Relaxed surfaces of Ag2ZnSnTe4 (I-4)

Miller indices refer to the conventional cell with roughly a = 6.5 Å, c = 12.8 Å. A slab's termination, or an adsorbate's site, needn't be the most stable one. Unless it was free, the lattice is the bulk crystal's, which may come from another functional.

A (125) slab (12 Ag, 6 Sn, 24 Te and 6 Zn atoms), relaxed in r2SCAN+rVV10 with the first 18 atoms held:
48
Lattice="11.8466 0 0 3.2344 11.3965 0 0 0 25.3584" pbc="T T F"
Ag 8.191 9.771 10.674
Te 9.976 3.153 10.942
Sn 7.435 2.038 11.142
Te 12.348 6.681 11.37
Zn 9.914 5.701 11.61
Te 3.139 10.339 11.914
Ag 12.392 9.364 12.077
Te 2.345 2.632 12.211
Ag 11.636 1.631 12.545
Te 4.809 6.41 12.813
Sn 2.268 5.295 13.013
Te 7.181 9.938 13.241
Zn 4.746 8.958 13.481
Te 6.584 2.2 13.786
Ag 3.99 1.225 13.948
Te 9.024 5.889 14.082
Ag 6.469 4.888 14.416
Te 11.488 9.667 14.684
Te 12.039 8.11 7.026
Te 11.119 0.246 7.661
Te 1.958 3.935 7.92
Sn 10.576 5.94 8.104
Te 4.283 7.516 8.449
Zn 12.307 10.268 8.398
Ag 11.471 2.857 8.684
Ag 13.553 6.57 8.812
Te 6.64 11.36 9.034
Sn 4.186 10.131 9.32
Te 5.781 3.382 9.392
Zn 3.246 2.558 9.702
Te 8.535 7.1 9.89
Ag 5.899 6.052 10.189
Te 10.748 10.753 10.367
Sn 8.961 8.546 14.924
Te 10.604 1.573 15.109
Ag 10.902 4.251 15.174
Zn 8.097 0.882 15.472
Te 1.563 5.222 15.743
Ag 13.265 7.931 15.708
Te 3.832 9.158 15.959
Te 2.903 1.153 16.523
Zn 3.536 3.615 16.481
Ag 6.13 8.52 17.038
Te 5.907 4.286 17.139
Sn 0.228 0.351 17.236
Ag 8.396 11.236 17.386
Te 7.052 1.77 17.737
Te 8.666 8.531 17.669

A (114) slab (10 Ag, 5 Sn, 20 Te and 5 Zn atoms), relaxed in r2SCAN+rVV10 with the first 16 atoms held:
40
Lattice="9.0344 0 0 4.5172 10.9515 0 0 0 26.0501" pbc="T T F"
Te 9.038 8.089 11.103
Ag 4.517 10.724 11.089
Zn 9.034 10.724 11.089
Te 4.513 7.961 11.191
Te 2.336 0.604 12.311
Te 6.698 0.611 12.306
Sn 2.259 3.385 12.366
Ag 6.776 3.385 12.366
Zn 4.517 6.997 13.643
Ag 9.034 6.997 13.643
Te 9.031 4.235 13.744
Te 4.521 4.363 13.656
Te 6.698 7.836 14.86
Te 11.37 7.83 14.864
Ag 6.776 10.61 14.919
Sn 11.293 10.61 14.919
Sn 11.438 10.921 6.757
Te 5.889 7.916 7.12
Te 12.141 8.043 7.116
Ag 6.764 10.333 7.95
Te 4.645 0.435 8.546
Te 9.026 0.845 8.489
Ag 4.333 3.054 9.086
Zn 8.986 3.282 9.2
Te 6.706 4.335 9.691
Ag 11.304 7.445 9.674
Te 2.14 4.499 9.766
Sn 6.728 7.153 9.785
Te 9.018 0.82 16.087
Te 4.532 0.875 16.146
Zn 9.059 3.599 16.338
Ag 4.056 4.053 16.335
Zn 8.69 9.688 17.325
Te 6.675 4.002 17.374
Ag 11.443 6.485 17.397
Sn 6.627 6.718 17.471
Ag 4.514 9.754 17.758
Te 1.957 3.803 17.95
Te 8.984 7.652 18.656
Te 4.5 7.48 19.03

A (111) slab (10 Ag, 5 Sn, 20 Te and 5 Zn atoms), relaxed in r2SCAN+rVV10 with the first 16 atoms held:
40
Lattice="9.0344 0 0 -4.5172 13.1783 0 0 0 24.4581" pbc="T T F"
Ag 0 11.63 10.383
Zn 4.517 11.63 10.383
Te -2.336 13.02 10.886
Te 2.336 13.017 10.893
Ag -2.259 7.948 11.444
Sn 2.259 7.948 11.444
Te 4.521 9.494 11.925
Te -0.004 9.441 12.07
Ag 0 4.267 12.504
Zn 4.517 4.267 12.504
Te 2.336 5.654 13.015
Te 6.698 5.656 13.007
Sn 2.259 0.585 13.565
Ag 6.776 0.585 13.565
Te 4.521 2.131 14.047
Te -0.004 2.078 14.192
Te 0.481 11.487 7.487
Te 4.95 11.213 7.813
Ag 2.546 9.852 8.147
Te -1.938 7.391 8.422
Sn -1.628 10.153 8.54
Sn 6.707 1.862 8.791
Te 2.441 7.18 8.77
Zn 0.132 5.997 9.05
Te -0.149 3.581 9.791
Ag 4.991 6.303 9.795
Te 4.681 3.585 9.946
Ag 2.263 2.422 9.96
Zn 0.131 10.314 14.64
Ag 4.332 10.36 14.614
Te -2.196 11.512 15.163
Te 2.126 11.706 15.422
Sn -2.32 6.774 15.595
Ag 2.329 6.607 15.665
Zn 0.169 3.747 16.227
Ag 4.287 3.742 16.228
Te 0.025 8.151 16.161
Te 4.457 8.21 16.346
Te 6.826 4.476 17.13
Te 2.13 4.632 17.552

A (111) slab (10 Ag, 5 Sn, 20 Te and 5 Zn atoms), relaxed in r2SCAN+rVV10 with the first 16 atoms held:
40
Lattice="9.0344 0 0 -4.5172 13.1783 0 0 0 24.4581" pbc="T T F"
Ag 0 11.63 10.383
Zn 4.517 11.63 10.383
Te -2.336 13.02 10.886
Te 2.336 13.017 10.893
Ag -2.259 7.948 11.444
Sn 2.259 7.948 11.444
Te 4.521 9.494 11.925
Te -0.004 9.441 12.07
Ag 0 4.267 12.504
Zn 4.517 4.267 12.504
Te 2.336 5.654 13.015
Te 6.698 5.656 13.007
Sn 2.259 0.585 13.565
Ag 6.776 0.585 13.565
Te 4.521 2.131 14.047
Te -0.004 2.078 14.192
Te 0.478 11.48 7.487
Te 4.95 11.212 7.817
Ag 2.546 9.849 8.15
Te -1.942 7.389 8.411
Sn -1.628 10.149 8.549
Sn 6.711 1.876 8.809
Te 2.447 7.175 8.77
Zn 0.131 6.008 9.051
Te -0.142 3.59 9.79
Ag 5.001 6.311 9.817
Te 4.675 3.591 9.943
Ag 2.262 2.414 9.955
Ag 4.401 10.302 14.622
Zn 0.133 10.298 14.654
Te -2.176 11.527 15.179
Te 2.171 11.669 15.359
Sn -2.304 6.747 15.61
Ag 2.328 6.528 15.697
Zn 0.197 3.705 16.245
Te 0.042 8.128 16.15
Ag 4.357 3.719 16.253
Te 4.47 8.156 16.359
Te 6.871 4.45 17.147
Te 2.169 4.532 17.569

A (123) slab (10 Ag, 5 Sn, 20 Te and 5 Zn atoms), relaxed in r2SCAN+rVV10 with the first 14 atoms held:
40
Lattice="7.663 0 0 -2.6628 14.0342 0 0 0 25.8314" pbc="T T F"
Sn 3.506 9.389 10.997
Te 6.141 4.727 11.354
Ag -0.325 7.208 11.585
Te 2.154 2.618 11.898
Ag 3.506 5.027 12.172
Te 6.146 0.513 12.482
Zn -0.325 2.846 12.759
Te -0.418 12.251 12.954
Sn 3.506 0.665 13.346
Te 3.479 10.037 13.703
Ag 4.675 12.519 13.934
Te -0.509 7.929 14.247
Ag 0.843 10.338 14.521
Te 3.483 5.823 14.831
Te 4.887 5.588 7.162
Te 1.115 3.659 7.667
Te 4.953 1.307 8.217
Zn 2.682 5.497 8.517
Sn 6.2 3.681 8.747
Te -1.44 13.377 8.683
Ag 5.908 7.387 8.79
Ag 2.43 1.745 9.254
Te 2.247 11.272 9.424
Ag 3.752 13.61 9.827
Te -1.444 9.476 10.347
Zn -0.135 11.963 10.337
Te 2.226 6.912 10.619
Zn 4.7 8.198 15.207
Te -0.291 3.481 15.323
Ag 4.709 3.624 15.717
Sn 0.839 6.024 15.773
Te 3.57 1.187 16.13
Ag 0.85 1.202 16.246
Te 4.618 12.898 16.687
Zn 2.084 12.998 16.822
Te 0.743 10.906 17.269
Te 4.797 8.573 17.782
Ag 2.09 8.62 17.947
Te 0.408 6.584 18.389
Sn -1.851 11.115 18.659

A (211) slab (8 Ag, 4 Sn, 16 Te and 4 Zn atoms), relaxed in r2SCAN+rVV10 with the first 12 atoms held:
32
Lattice="7.663 0 0 -0.3255 11.8421 0 0 0 25.1824" pbc="T T F"
Te 6.141 10.149 10.763
Ag 3.506 10.981 11.023
Te 4.908 5.806 11.335
Ag 2.337 6.746 11.719
Te 3.809 1.733 12.01
Sn 1.169 2.511 12.415
Te 2.154 9.297 12.768
Zn 7.337 10.119 13.111
Te 1.141 5.052 13.547
Ag 6.169 5.884 13.807
Te 7.571 0.71 14.119
Ag 5 1.65 14.503
Te 4.607 6.908 7.373
Te 4.208 4.125 7.727
Te 2.826 10.911 8.25
Zn 2.602 8.444 8.384
Ag 1.803 3.951 8.909
Te 1.024 6.618 9.217
Ag 0.586 11.441 9.604
Sn 6.163 7.579 9.708
Te 7.545 2.325 9.935
Zn 5.035 3.446 10.241
Te 5.975 8.5 14.625
Sn 3.365 9.277 15.301
Te 4.828 4.25 15.537
Zn 2.27 4.837 15.94
Ag 1.79 1.197 16.097
Ag 0.134 7.87 16.375
Te 3.754 11.697 16.546
Te 2.565 7.279 17.1
Sn 5.978 2.617 17.496
Te 1.063 3.319 17.676

A (321) slab (12 Ag, 6 Sn, 24 Te and 6 Zn atoms), relaxed in r2SCAN+rVV10 with the first 19 atoms held:
48
Lattice="7.663 0 0 2.0119 18.7954 0 0 0 24.7028" pbc="T T F"
Te 6.141 10.307 10.354
Ag 3.506 11.169 10.487
Te 7.48 2.678 10.708
Zn 5 3.542 10.926
Te 3.483 13.881 11.079
Sn 8.506 14.711 11.364
Te 4.908 6.097 11.562
Ag 2.337 7.084 11.803
Te 8.479 17.391 12.107
Ag 5.843 18.253 12.241
Te 2.154 9.762 12.462
Zn 7.337 10.626 12.68
Te 3.809 2.169 12.833
Sn 1.169 2.999 13.118
Te 7.245 13.181 13.316
Ag 4.675 14.168 13.556
Te 1.141 5.68 13.861
Ag 6.169 6.541 13.995
Te 4.491 16.846 14.216
Te 8.39 18.237 7.27
Te 4.709 6.997 7.411
Te 2.683 11.093 7.795
Zn 2.822 8.635 8.131
Te 4.135 3.401 8.421
Sn 4.446 0.64 8.588
Te 7.272 14.437 8.928
Ag 8.04 11.672 8.982
Te 1.181 6.854 9.241
Ag 1.714 4.164 9.388
Sn 6.199 7.612 9.617
Ag 7.25 0.036 9.795
Zn 5.092 15.467 9.815
Te 4.409 17.96 9.826
Zn 2.004 17.79 14.446
Te 6.089 9.391 14.668
Sn 3.412 10.168 14.893
Te 7.465 1.57 15.062
Ag 9.129 13.913 15.118
Ag 4.785 2.853 15.338
Zn 3.127 6.302 15.57
Te 3.747 12.739 15.834
Ag 7.458 7.484 16.23
Sn 6.255 17.59 16.19
Ag 2.134 1.74 16.282
Te 5.283 5.306 16.424
Te 8.657 16.321 16.407
Te 2.302 8.437 16.825
Te 4.307 1.093 17.596

A (323) slab (14 Ag, 7 Sn, 28 Te and 7 Zn atoms), relaxed in r2SCAN+rVV10 with the first 20 atoms held:
56
Lattice="11.8466 0 0 -4.7463 13.0976 0 0 0 25.555" pbc="T T F"
Zn 5.167 6.546 10.863
Te 4.277 4.073 11.05
Ag 0.966 7.949 11.27
Te 0.062 5.342 11.571
Ag -3.234 9.353 11.677
Te 7.602 6.785 11.843
Sn 4.411 10.756 12.084
Te 3.56 8.112 12.245
Zn 0.211 12.159 12.491
Te -0.679 9.686 12.678
Ag 0.756 0.464 12.898
Te 6.952 10.955 13.2
Ag 8.402 1.867 13.305
Te 2.645 12.398 13.471
Sn 4.201 3.271 13.712
Te 3.35 0.627 13.873
Zn 0 4.674 14.119
Te 10.957 2.201 14.306
Ag 7.646 6.077 14.526
Te 6.742 3.47 14.828
Te 1.634 4.106 6.983
Te 9.272 5.874 7.808
Sn 2.561 6.281 8.131
Te 5.299 6.728 8.215
Sn -2.226 12.776 8.255
Zn -1.559 8.123 8.398
Te 0.999 8.566 8.463
Ag 6.139 9.234 8.785
Te -3.099 10.081 8.972
Ag 2.028 10.966 9.227
Te 4.682 11.527 9.394
Ag 1.737 3.959 9.741
Zn 10.423 0.81 9.935
Te 0.148 12.749 9.918
Te 1.038 1.253 10.22
Ag 5.924 2.107 10.214
Sn 9.367 5.164 10.432
Te 8.57 2.481 10.565
Te 2.516 5.034 15.047
Ag 3.839 7.728 14.999
Sn -0.625 9.009 15.385
Te -1.48 6.327 15.493
Zn 6.856 10.068 15.726
Ag 2.627 11.532 16.143
Te 6.219 7.641 16.334
Ag 2.983 0.059 16.581
Te 1.866 8.901 16.578
Ag 2.153 3.018 16.724
Zn 6.804 1.719 16.78
Te -2.519 10.466 16.807
Sn 10.737 1.174 16.913
Ag 8.549 4.933 16.964
Te 5.215 11.627 17.13
Te 0.759 12.86 17.639
Te 8.752 2.602 18.303
Te 1.216 1.226 18.394

A (323) slab (14 Ag, 7 Sn, 28 Te and 7 Zn atoms), relaxed in r2SCAN+rVV10 with the first 20 atoms held:
56
Lattice="11.8466 0 0 -4.7463 13.0976 0 0 0 25.555" pbc="T T F"
Zn 5.167 6.546 10.863
Te 4.277 4.073 11.05
Ag 0.966 7.949 11.27
Te 0.062 5.342 11.571
Ag -3.234 9.353 11.677
Te 7.602 6.785 11.843
Sn 4.411 10.756 12.084
Te 3.56 8.112 12.245
Zn 0.211 12.159 12.491
Te -0.679 9.686 12.678
Ag 0.756 0.464 12.898
Te 6.952 10.955 13.2
Ag 8.402 1.867 13.305
Te 2.645 12.398 13.471
Sn 4.201 3.271 13.712
Te 3.35 0.627 13.873
Zn 0 4.674 14.119
Te 10.957 2.201 14.306
Ag 7.646 6.077 14.526
Te 6.742 3.47 14.828
Te 1.617 4.111 6.988
Te 9.259 5.876 7.81
Sn 2.556 6.282 8.133
Te 5.298 6.723 8.214
Sn -2.232 12.775 8.255
Zn -1.567 8.124 8.397
Te 0.991 8.567 8.462
Ag 6.131 9.23 8.784
Te -3.107 10.081 8.972
Ag 2.021 10.966 9.228
Te 4.676 11.522 9.39
Ag 1.736 3.957 9.745
Zn 10.418 0.804 9.932
Te 0.142 12.75 9.918
Te 1.035 1.251 10.22
Ag 5.922 2.106 10.212
Sn 9.368 5.162 10.433
Te 8.568 2.478 10.564
Te 2.511 5.037 15.046
Ag 3.744 7.738 15.022
Sn -0.66 9.03 15.392
Te -1.489 6.337 15.466
Zn 6.842 10.052 15.718
Ag 2.596 11.555 16.154
Te 6.161 7.629 16.279
Ag 2.936 0.072 16.57
Te 1.81 8.926 16.599
Ag 2.141 3.028 16.731
Zn 6.808 1.733 16.803
Te -2.561 10.471 16.8
Sn 10.735 1.165 16.915
Ag 8.601 4.901 16.944
Te 5.193 11.624 17.114
Te 0.722 12.893 17.632
Te 8.762 2.598 18.316
Te 1.205 1.244 18.408

A (103) slab (6 Ag, 3 Sn, 12 Te and 3 Zn atoms), relaxed in r2SCAN+rVV10 with the first 10 atoms held:
24
Lattice="6.3883 0 0 -3.1941 11.4078 0 0 0 24.3383" pbc="T T F"
Sn 3.194 10.404 10.206
Te 1.545 1.263 10.666
Zn 0 3.359 11.072
Te 1.54 5.458 11.475
Ag 0 7.721 11.939
Te 1.649 9.892 12.462
Ag 3.194 0.676 12.805
Te 4.849 2.863 13.152
Sn 3.194 5.038 13.672
Te -1.649 7.305 14.133
Te 0.878 5.726 7.521
Te 1.749 10.234 7.783
Zn 0.374 8.088 8.44
Te -1.056 4.044 8.709
Ag 3.324 0.585 8.863
Ag 3.15 5.637 9.213
Te -1.786 8.024 9.825
Zn 3.194 9.33 14.638
Ag 0.503 2.663 14.948
Te 1.457 0.1 14.952
Ag 0.548 6.79 15.639
Sn 4.079 0.38 15.957
Te 2.017 4.56 16.101
Te 1.575 9.139 16.633
